Relaxed surfaces of Ba2Sr6Ag (Fm-3m)

Miller indices refer to the conventional cell with roughly a = 12.5 Å. A slab's termination, or an adsorbate's site, needn't be the most stable one. Unless it was free, the lattice is the bulk crystal's, which may come from another functional.

A (100) slab (2 Ag, 4 Ba and 12 Sr atoms), relaxed in r2SCAN+rVV10 with the first 9 atoms held:
18
Lattice="8.8303 0 0 0 8.8303 0 0 0 25.2039" pbc="T T F"
Ba 4.415 0 11.022
Ba 0 4.415 11.022
Sr 4.415 4.415 10.984
Sr 0 0 11.06
Sr 2.181 2.181 14.144
Sr 6.65 2.181 14.144
Ag 4.415 4.415 14.144
Sr 2.181 6.65 14.144
Sr 6.65 6.65 14.144
Ag 0 0 7.954
Sr 2.219 2.219 8.019
Sr 6.611 2.219 8.019
Sr 2.219 6.611 8.019
Sr 6.611 6.611 8.019
Sr 0 0 17.137
Ba 4.415 0 17.194
Ba 0 4.415 17.194
Sr 4.415 4.415 17.218

A (111) slab (2 Ag, 4 Ba and 12 Sr atoms, net moment 0.2 μB), relaxed in r2SCAN+rVV10:
18
Lattice="8.8303 0 0 -4.4152 7.6473 0 0 0 26.6587" pbc="T T F"
Ba 4.415 2.549 8.034
Sr 0 2.601 8.014
Sr -2.163 6.347 8.014
Sr 2.163 6.347 8.014
Ag 0 0 9.735
Sr 2.244 1.295 11.518
Sr 6.587 1.295 11.518
Ba 0 5.098 11.539
Sr 4.415 5.057 11.518
Ba 0 0 15.142
Sr 4.415 0.023 15.088
Sr 2.227 3.812 15.088
Sr 6.603 3.812 15.088
Ag 0 5.098 16.92
Ba 4.415 2.549 18.606
Sr 0 2.536 18.697
Sr -2.219 6.379 18.697
Sr 2.219 6.379 18.697

A (331) slab (4 Ag, 8 Ba and 24 Sr atoms, net moment 2.9 μB), relaxed in r2SCAN+rVV10 with the first 18 atoms held:
36
Lattice="8.8303 0 0 4.4152 19.2453 0 0 0 28.7444" pbc="T T F"
Sr 2.234 0.513 12.25
Sr 6.596 0.513 12.25
Ba 8.83 10.129 12.223
Sr 4.415 10.166 12.215
Ag 4.415 7.09 12.94
Sr 6.596 13.668 13.63
Sr 11.065 13.668 13.63
Sr 4.415 4.015 13.665
Ba 8.83 4.052 13.656
Sr 2.181 7.603 15.115
Sr 6.65 7.603 15.115
Ba 4.415 17.219 15.088
Sr 8.83 17.256 15.08
Ag 8.83 14.181 15.805
Sr 2.234 1.513 16.495
Sr 6.596 1.513 16.495
Ba 4.415 11.142 16.521
Sr 8.83 11.105 16.53
Sr 6.667 18.674 8.073
Sr 10.994 18.674 8.073
Ba 4.415 2.955 9.43
Sr 8.83 2.987 9.404
Ag 4.415 19.18 10.119
Sr 2.197 6.545 10.803
Sr 6.634 6.545 10.803
Sr 4.415 16.106 10.798
Ba 8.83 16.092 10.786
Sr 8.83 5.124 17.941
Sr 6.603 14.742 17.919
Sr 11.058 14.742 17.919
Ba 4.415 5.132 17.962
Ag 8.83 2.061 18.633
Sr 4.415 18.256 19.367
Ba 8.83 18.293 19.356
Sr 2.257 2.518 20.694
Sr 6.573 2.518 20.694

A (211) slab (5 Ag, 10 Ba and 30 Sr atoms, net moment 2.8 μB), relaxed in r2SCAN+rVV10 with the first 18 atoms held:
45
Lattice="8.8303 0 0 0 21.6298 0 0 0 29.8665" pbc="T T F"
Sr 0 9.034 12.998
Ba 4.415 9.012 13.029
Ag 4.415 14.42 13.029
Ba 4.415 19.827 13.029
Sr 0 19.805 13.06
Sr 2.234 5.386 14.288
Sr 6.596 5.386 14.288
Sr 2.181 16.244 14.319
Sr 6.65 16.244 14.319
Sr 4.415 1.824 15.547
Ba 0 1.802 15.578
Ag 0 7.21 15.578
Ba 0 12.617 15.578
Sr 4.415 12.596 15.609
Sr 2.181 19.805 16.837
Sr 6.65 19.805 16.837
Sr 2.234 9.034 16.868
Sr 6.596 9.034 16.868
Sr 0 1.867 8.096
Ba 4.415 1.874 8.11
Sr 2.239 19.884 9.246
Sr 6.591 19.884 9.246
Ag 0 0.005 10.531
Ba 0 5.498 10.509
Ba 0 16.341 10.518
Sr 4.415 5.36 10.6
Sr 4.415 16.329 10.551
Sr 2.229 1.857 11.783
Sr 6.601 1.857 11.783
Sr 2.171 12.646 11.789
Sr 6.66 12.646 11.789
Sr 0 5.329 18.076
Ba 4.415 5.344 18.053
Sr 0 16.179 18.083
Ba 4.415 16.193 18.103
Ag 4.415 21.621 18.114
Sr 2.212 12.587 19.331
Sr 6.619 12.587 19.331
Sr 2.194 1.795 19.364
Sr 6.637 1.795 19.364
Ag 0 14.376 20.619
Sr 4.415 19.749 20.612
Ba 0 19.783 20.593
Sr 2.23 16.193 21.788
Sr 6.6 16.193 21.788

A (221) slab (5 Ag, 10 Ba and 30 Sr atoms, net moment 1.5 μB), relaxed in r2SCAN+rVV10 with the first 23 atoms held:
45
Lattice="8.8303 0 0 0 26.491 0 0 0 28.3385" pbc="T T F"
Sr 2.234 0.745 12.113
Sr 6.596 0.745 12.113
Ag 4.415 7.359 12.088
Sr 2.234 13.972 12.063
Sr 6.596 13.972 12.063
Ba 0 4.415 13.129
Sr 4.415 4.379 13.141
Sr 0 17.696 13.116
Ba 4.415 17.661 13.129
Sr 2.181 21.331 14.144
Sr 6.65 21.331 14.144
Sr 2.181 8.103 14.195
Sr 6.65 8.103 14.195
Ag 0 14.717 14.169
Sr 0 11.738 15.223
Ba 4.415 11.774 15.21
Ba 0 25.019 15.21
Sr 4.415 25.055 15.197
Sr 2.234 2.199 16.225
Sr 6.596 2.199 16.225
Sr 2.234 15.462 16.276
Sr 6.596 15.462 16.276
Ag 4.415 22.076 16.251
Sr 2.257 25.705 8.068
Sr 6.573 25.705 8.068
Ba 4.415 2.907 9.021
Sr 0 2.884 9.086
Sr 2.188 6.557 10.04
Sr 6.643 6.557 10.04
Ag 0 26.388 10.061
Sr 0 23.418 11.066
Ba 4.415 23.486 11.101
Ba 0 10.269 11.211
Sr 4.415 10.327 11.168
Ba 0 19.101 17.104
Sr 4.415 19.086 17.17
Ba 4.415 5.915 17.298
Sr 0 5.96 17.292
Ag 0 2.986 18.281
Sr 2.183 22.847 18.273
Sr 6.648 22.847 18.273
Sr 0 0.012 19.32
Ba 4.415 0.039 19.313
Sr 2.264 3.629 20.283
Sr 6.566 3.629 20.283

A (110) slab (3 Ag, 6 Ba and 18 Sr atoms, net moment 3.1 μB), relaxed in r2SCAN+rVV10:
27
Lattice="8.8303 0 0 0 12.488 0 0 0 29.0991" pbc="T T F"
Sr 2.282 12.473 8.087
Sr 6.549 12.473 8.087
Ba 4.415 9.138 10.016
Sr 0 9.318 10.103
Sr 0 3.163 10.157
Ba 4.415 3.314 10.173
Ag 0 12.483 10.162
Sr 2.298 -0.001 12.298
Sr 6.532 -0.001 12.298
Sr 2.125 6.276 12.417
Sr 6.705 6.276 12.417
Ba 0 3.068 14.55
Sr 4.415 3.076 14.55
Ag 4.415 6.226 14.55
Sr 4.415 9.396 14.55
Ba 0 9.483 14.55
Sr 2.125 6.276 16.682
Sr 6.705 6.276 16.682
Sr 2.298 -0.001 16.801
Sr 6.532 -0.001 16.801
Sr 0 3.163 18.942
Ba 4.415 3.314 18.926
Ag 0 12.483 18.938
Sr 0 9.318 18.996
Ba 4.415 9.138 19.084
Sr 2.282 12.473 21.012
Sr 6.549 12.473 21.012

A (311) slab (3 Ag, 6 Ba and 18 Sr atoms, net moment 2.9 μB), relaxed in r2SCAN+rVV10 with the first 13 atoms held:
27
Lattice="8.8303 0 0 -4.4152 14.6434 0 0 0 27.1415" pbc="T T F"
Sr 2.234 2.021 11.711
Sr 6.596 2.021 11.711
Sr 0 9.335 11.665
Ba 4.415 9.319 11.7
Sr 2.234 5.966 13.571
Sr 6.596 5.966 13.571
Ba 0 13.312 13.582
Sr 4.415 13.296 13.616
Ag 0 7.987 14.524
Sr 4.415 2.679 15.431
Ba 0 2.662 15.465
Sr -2.234 10.008 15.476
Sr 2.234 10.008 15.476
Sr 0 1.409 8.106
Ba 4.415 1.438 8.087
Ba 0 5.385 9.842
Sr -2.161 12.689 9.777
Sr 2.161 12.689 9.777
Sr 4.415 5.301 9.95
Ag 4.415 14.603 10.805
Sr 0 6.6 17.336
Ba 4.415 6.654 17.299
Sr -2.21 13.95 17.254
Sr 2.21 13.95 17.254
Ag 4.415 1.282 18.21
Sr 2.219 3.32 19.051
Sr 6.611 3.32 19.051

A (531) slab (5 Ag, 10 Ba and 30 Sr atoms, net moment 3.1 μB), relaxed in r2SCAN+rVV10 with the first 22 atoms held:
45
Lattice="15.2946 0 0 -2.5491 15.0807 0 0 0 28.5164" pbc="T T F"
Sr 1.29 6.666 12.122
Sr 8.937 6.713 12.147
Sr 0.031 14.208 12.173
Ba 7.647 14.219 12.154
Ag 7.647 3.878 12.681
Sr 6.357 1.043 13.216
Sr 14.005 1.09 13.241
Ba 5.098 8.618 13.209
Sr 12.715 8.628 13.19
Sr 8.937 10.543 14.233
Ba 2.549 3.016 14.265
Sr 10.227 3.006 14.284
Sr 1.29 10.59 14.258
Ag 0 7.756 14.792
Sr 14.005 4.921 15.326
Sr 5.067 12.506 15.301
Ba 12.745 12.495 15.32
Sr 6.357 4.968 15.352
Sr 1.29 14.421 16.343
Sr 2.58 6.884 16.395
Ba 10.196 6.894 16.375
Sr 8.937 14.468 16.369
Sr -1.271 13.942 8.108
Ba 5.177 0.677 9.099
Sr 12.725 0.892 9.076
Sr 1.284 2.731 10.054
Sr 8.984 2.789 10.105
Ba 0.105 10.256 10.093
Ag 12.689 15.028 10.621
Sr 11.477 12.17 11.028
Sr 5.101 4.657 11.068
Ba 12.772 4.842 11.066
Sr 3.774 12.322 11.307
Ag 7.65 11.613 16.872
Sr -0.01 1.341 17.354
Sr 6.357 8.805 17.447
Sr -1.301 8.904 17.398
Ba 7.764 1.505 17.534
Sr 3.841 3.269 18.412
Sr 10.234 10.86 18.403
Ba 2.586 10.771 18.495
Ag 2.536 0.479 18.92
Sr -1.277 12.756 19.382
Sr 6.347 12.819 19.414
Sr 2.579 14.656 20.37

A (511) slab (5 Ag, 10 Ba and 30 Sr atoms, net moment 0.4 μB), relaxed in r2SCAN+rVV10 with the first 18 atoms held:
45
Lattice="8.8303 0 0 -4.4152 22.9419 0 0 0 29.062" pbc="T T F"
Ba 0 3.399 12.714
Sr 4.415 3.409 12.677
Sr -2.234 14.844 12.707
Sr 2.234 14.844 12.707
Ag 0 16.994 13.315
Ba 4.415 7.647 13.916
Sr -2.234 19.144 13.923
Sr 2.234 19.144 13.923
Sr 0 7.637 13.952
Sr 2.181 0.399 15.11
Sr 6.65 0.399 15.11
Ba 0 11.896 15.117
Sr 4.415 11.906 15.081
Ag 4.415 2.549 15.718
Sr 2.181 4.699 16.326
Sr 6.65 4.699 16.326
Ba 4.415 16.144 16.319
Sr 0 16.134 16.355
Sr -2.198 20.88 8.093
Sr 2.198 20.88 8.093
Ag 0 0.076 8.563
Sr 2.233 2.15 9.232
Sr 6.598 2.15 9.232
Sr 0 17.904 10.327
Ba 4.415 17.901 10.33
Sr 2.226 6.347 10.41
Sr 6.604 6.347 10.41
Ag 0 8.476 10.975
Sr 4.415 22.102 11.537
Sr 2.222 10.6 11.581
Sr 6.608 10.6 11.581
Ba 0 22.09 11.554
Ba 0 20.317 17.436
Sr 4.415 20.467 17.356
Sr 2.211 8.885 17.507
Sr 6.619 8.885 17.507
Ag 4.415 11.073 18.083
Sr 4.415 1.619 18.642
Ba 0 1.722 18.652
Sr -2.176 13.146 18.754
Sr 2.176 13.146 18.754
Sr 0 5.951 19.723
Ba 4.415 5.863 19.919
Ba 0 10.036 20.989
Sr 4.415 10.123 21.001

A (511) slab (5 Ag, 10 Ba and 30 Sr atoms, net moment 2.4 μB), relaxed in r2SCAN+rVV10:
45
Lattice="8.8303 0 0 -4.4152 22.9419 0 0 0 26.6878" pbc="T T F"
Ba 4.415 0.917 8.044
Sr 0 0.908 8.115
Sr -2.166 12.409 8.123
Sr 2.166 12.409 8.123
Ag 4.415 14.534 8.526
Ba 0 5.151 9.067
Sr 4.415 4.953 9.236
Sr -2.176 16.6 9.231
Sr 2.176 16.6 9.231
Ba 4.415 9.217 10.222
Sr 0 9.377 10.302
Sr -2.198 20.792 10.399
Sr 2.198 20.792 10.399
Ag 4.415 22.906 11.057
Sr 2.219 2.148 11.539
Sr 6.611 2.148 11.539
Sr 4.415 13.591 11.517
Ba 0 13.611 11.632
Sr 2.213 6.314 12.654
Sr 6.617 6.314 12.654
Sr 0 17.899 12.717
Ba 4.415 17.829 12.859
Ag 0 8.468 13.294
Sr 2.236 10.603 13.852
Sr 6.595 10.603 13.852
Ba 0 22.143 13.97
Sr 4.415 22.068 14.065
Ba 0 3.43 15.144
Sr 4.415 3.405 15.188
Sr -2.204 14.858 15.207
Sr 2.204 14.858 15.207
Ag 0 17.071 15.712
Sr 0 7.572 16.275
Ba 4.415 7.682 16.251
Sr -2.229 19.174 16.422
Sr 2.229 19.174 16.422
Sr 4.415 11.934 17.263
Ba 0 11.751 17.407
Sr 2.208 0.429 17.509
Sr 6.622 0.429 17.509
Ag 4.415 2.55 18.187
Sr 2.185 4.683 18.642
Sr 6.645 4.683 18.642
Sr 0 16.001 18.605
Ba 4.415 16.087 18.66

A (211) slab (5 Ag, 10 Ba and 30 Sr atoms, net moment 2 μB), relaxed in r2SCAN+rVV10 with the first 13 atoms held:
45
Lattice="8.8303 0 0 0 21.6298 0 0 0 28.5764" pbc="T T F"
Sr 2.234 5.386 12.998
Sr 6.596 5.386 12.998
Sr 2.181 16.244 13.029
Sr 6.65 16.244 13.029
Ba 0 1.802 14.288
Sr 4.415 1.824 14.257
Ag 0 7.21 14.288
Ba 0 12.617 14.288
Sr 4.415 12.596 14.319
Sr 2.181 19.805 15.547
Sr 6.65 19.805 15.547
Sr 2.234 9.034 15.578
Sr 6.596 9.034 15.578
Sr 2.216 19.879 8.087
Sr 6.614 19.879 8.087
Ag 0 0.208 9.147
Ba 0 5.263 9.243
Ba 0 16.292 9.215
Sr 4.415 16.332 9.285
Sr 4.415 5.37 9.415
Sr 2.18 12.629 10.54
Sr 6.651 12.629 10.54
Sr 2.282 1.806 10.563
Sr 6.548 1.806 10.563
Sr 0 8.991 11.718
Sr 0 19.901 11.676
Ba 4.415 8.982 11.816
Ag 4.415 14.428 11.766
Ba 4.415 19.819 11.835
Ba 4.415 5.46 16.75
Sr 0 16.16 16.831
Ba 4.415 16.266 16.817
Ag 4.415 21.614 16.833
Sr 0 5.444 16.858
Sr 2.257 12.645 18.015
Sr 6.573 12.645 18.015
Sr 2.188 1.803 18.057
Sr 6.642 1.803 18.057
Sr 4.415 9.143 19.12
Ba 0 9.166 19.31
Ba 0 19.783 19.308
Ag 0 14.307 19.427
Sr 4.415 19.783 19.367
Sr 2.228 16.187 20.529
Sr 6.602 16.187 20.529

A (310) slab (6 Ag, 12 Ba and 36 Sr atoms, net moment 3.2 μB), relaxed in r2SCAN+rVV10 with the first 23 atoms held:
54
Lattice="12.488 0 0 0 19.7452 0 0 0 29.6696" pbc="T T F"
Sr 3.084 5.924 12.872
Ag 6.244 5.924 12.872
Sr 9.404 5.924 12.872
Ba 3.122 15.796 12.872
Ba 9.366 15.796 12.872
Sr 0 8.849 13.848
Sr 6.244 18.77 13.824
Sr 6.244 8.921 13.872
Sr 0 18.746 13.895
Ba 3.122 1.975 14.847
Ba 9.366 1.975 14.847
Ag 0 11.847 14.847
Sr 3.16 11.847 14.847
Sr 9.328 11.847 14.847
Sr 0 4.948 15.798
Sr 0 14.845 15.846
Sr 6.244 14.773 15.822
Sr 6.244 4.924 15.87
Ba 3.122 7.898 16.821
Ba 9.366 7.898 16.821
Sr 3.084 17.771 16.821
Ag 6.244 17.771 16.821
Sr 9.404 17.771 16.821
Sr 12.479 1.353 8.148
Ba 3.414 4.082 9.044
Ba 9.069 4.053 8.993
Sr 12.437 6.739 10.026
Sr 0.006 16.83 9.961
Sr 6.297 7.168 10.065
Sr 3.195 0.062 10.84
Ag 0.026 0.019 10.926
Sr 9.35 0.07 10.861
Ba 2.97 9.879 10.936
Ba 9.535 9.912 10.923
Sr 0.021 3.038 11.83
Sr 0.007 12.92 11.922
Sr 6.256 2.92 12.019
Sr 6.223 12.715 12.01
Sr 6.247 0.995 17.773
Sr 12.46 0.955 17.762
Sr 0.012 10.767 17.787
Sr 6.263 10.895 17.856
Ag 0.011 3.911 18.721
Sr 3.139 3.973 18.729
Sr 9.366 3.954 18.711
Ba 2.858 13.826 18.93
Ba 9.595 13.831 18.875
Sr 12.48 6.885 19.639
Sr 6.244 6.861 19.678
Sr 6.219 16.611 19.678
Sr 9.414 9.847 20.649
Sr 3.115 9.82 20.671
Ag 6.263 9.789 20.756
Sr 6.237 12.795 21.556

A (210) slab (4 Ag, 8 Ba and 24 Sr atoms, net moment 3.4 μB), relaxed in r2SCAN+rVV10 with the first 18 atoms held:
36
Lattice="12.488 0 0 -6.244 13.962 0 0 0 28.4166" pbc="T T F"
Sr 0 2.826 12.139
Sr 6.244 2.758 12.106
Ba -3.122 9.773 12.122
Ba 3.122 9.773 12.122
Sr 3.084 5.585 13.519
Ag 6.244 5.585 13.519
Sr 9.404 5.585 13.519
Sr 0 12.583 13.485
Sr 6.244 12.549 13.553
Ba 3.122 1.396 14.915
Ba 9.366 1.396 14.915
Sr 0 8.343 14.898
Sr 6.244 8.411 14.932
Sr 0 4.206 16.277
Sr 6.244 4.172 16.345
Sr -3.16 11.17 16.311
Ag 0 11.17 16.311
Sr 3.16 11.17 16.311
Sr -0.014 1.642 8.169
Ba 3.317 4.291 9.347
Ba 9.184 4.314 9.384
Sr 6.25 11.195 9.37
Sr 3.171 0.05 10.661
Sr 9.335 0.072 10.685
Sr 6.248 7.089 10.81
Ag -6.239 13.952 10.756
Sr -0.02 6.841 10.854
Sr 6.238 0.002 17.647
Sr 6.209 13.912 17.659
Ba 3.298 6.999 17.78
Ba 9.129 7.005 17.826
Ag -0.007 2.74 19.024
Sr 3.134 2.821 19.014
Sr 9.345 2.769 19.005
Sr -0.037 9.659 18.998
Sr -0.024 5.588 20.258

A (531) slab (5 Ag, 10 Ba and 30 Sr atoms, net moment 0.1 μB), relaxed in r2SCAN+rVV10 with the first 27 atoms held:
45
Lattice="15.2946 0 0 -2.5491 15.0807 0 0 0 29.5846" pbc="T T F"
Sr 1.29 6.666 12.122
Sr 8.937 6.713 12.147
Sr 0.031 14.208 12.173
Ba 7.647 14.219 12.154
Ag 7.647 3.878 12.681
Sr 6.357 1.043 13.216
Sr 14.005 1.09 13.241
Ba 5.098 8.618 13.209
Sr 12.715 8.628 13.19
Sr 8.937 10.543 14.233
Ba 2.549 3.016 14.265
Sr 10.227 3.006 14.284
Sr 1.29 10.59 14.258
Ag 0 7.756 14.792
Sr 14.005 4.921 15.326
Sr 5.067 12.506 15.301
Ba 12.745 12.495 15.32
Sr 6.357 4.968 15.352
Sr 1.29 14.421 16.343
Sr 2.58 6.884 16.395
Ba 10.196 6.894 16.375
Sr 8.937 14.468 16.369
Ag 7.647 11.634 16.903
Sr -0.031 1.303 17.412
Ba 7.647 1.293 17.431
Sr 6.357 8.799 17.437
Sr -1.29 8.846 17.463
Sr -1.16 13.877 8.118
Sr 12.762 0.813 9.072
Ba 5.464 0.071 9.255
Sr 1.412 2.621 10.058
Sr 9.014 2.748 10.122
Ba 0.587 10.45 10.097
Ag 12.715 14.981 10.615
Sr 5.099 4.529 11.038
Sr 11.595 12.109 11.029
Ba 12.79 4.731 11.11
Ba 2.574 10.8 18.428
Sr 10.222 10.855 18.426
Sr 3.815 3.257 18.451
Ag 2.524 0.462 18.969
Sr 6.305 12.772 19.441
Sr -1.307 12.745 19.455
Sr 2.526 14.652 20.472
Sr 1.263 1.482 21.513

A (310) slab (6 Ag, 12 Ba and 36 Sr atoms, net moment 5.7 μB), relaxed in r2SCAN+rVV10:
54
Lattice="12.488 0 0 0 19.7452 0 0 0 27.719" pbc="T T F"
Sr 6.233 10.937 7.913
Sr 0.011 1.653 8.282
Ag 6.233 13.92 8.815
Sr 3.08 13.876 8.945
Sr 9.375 13.948 8.922
Ba 3.596 4.106 9.161
Ba 8.943 4.118 9.244
Sr 6.22 16.848 9.919
Sr 12.467 6.564 9.969
Sr 0.027 16.886 10.015
Sr 6.285 7.238 10.115
Ba 2.91 9.825 10.693
Ba 9.557 9.842 10.728
Sr 9.353 0.034 10.893
Sr 3.155 0.082 10.911
Ag 0.004 0.11 10.978
Sr 6.245 12.717 11.687
Sr 12.468 12.894 11.798
Sr 0.003 3.079 12.02
Sr 6.238 2.864 12.111
Ba 9.29 15.792 12.833
Ag 6.243 5.869 12.911
Ba 3.184 15.796 12.873
Sr 3.095 6.026 12.997
Sr 9.387 6.048 13.039
Sr -0.001 8.847 13.82
Sr 6.253 18.748 13.801
Sr 6.243 8.923 13.899
Sr 0.009 18.768 13.918
Sr 3.144 11.723 14.68
Sr 9.339 11.744 14.722
Ba 9.428 1.974 14.846
Ag -0.001 11.902 14.808
Ba 3.046 1.979 14.887
Sr 12.482 14.906 15.608
Sr 6.247 14.692 15.699
Sr 6.224 4.877 15.921
Sr 0.001 5.054 16.032
Ag 6.248 17.66 16.741
Sr 3.109 17.737 16.826
Sr 9.399 17.689 16.808
Ba 3.313 7.928 16.991
Ba 9.154 7.946 17.026
Sr 0.041 10.533 17.604
Sr 6.271 0.885 17.704
Sr 12.464 0.923 17.8
Sr 6.223 11.206 17.75
Ba 2.699 13.653 18.475
Ba 9.84 13.665 18.558
Sr 3.131 3.823 18.797
Sr 9.324 3.894 18.774
Ag 12.477 3.851 18.904
Sr 6.255 16.117 19.437
Sr 12.477 6.834 19.806
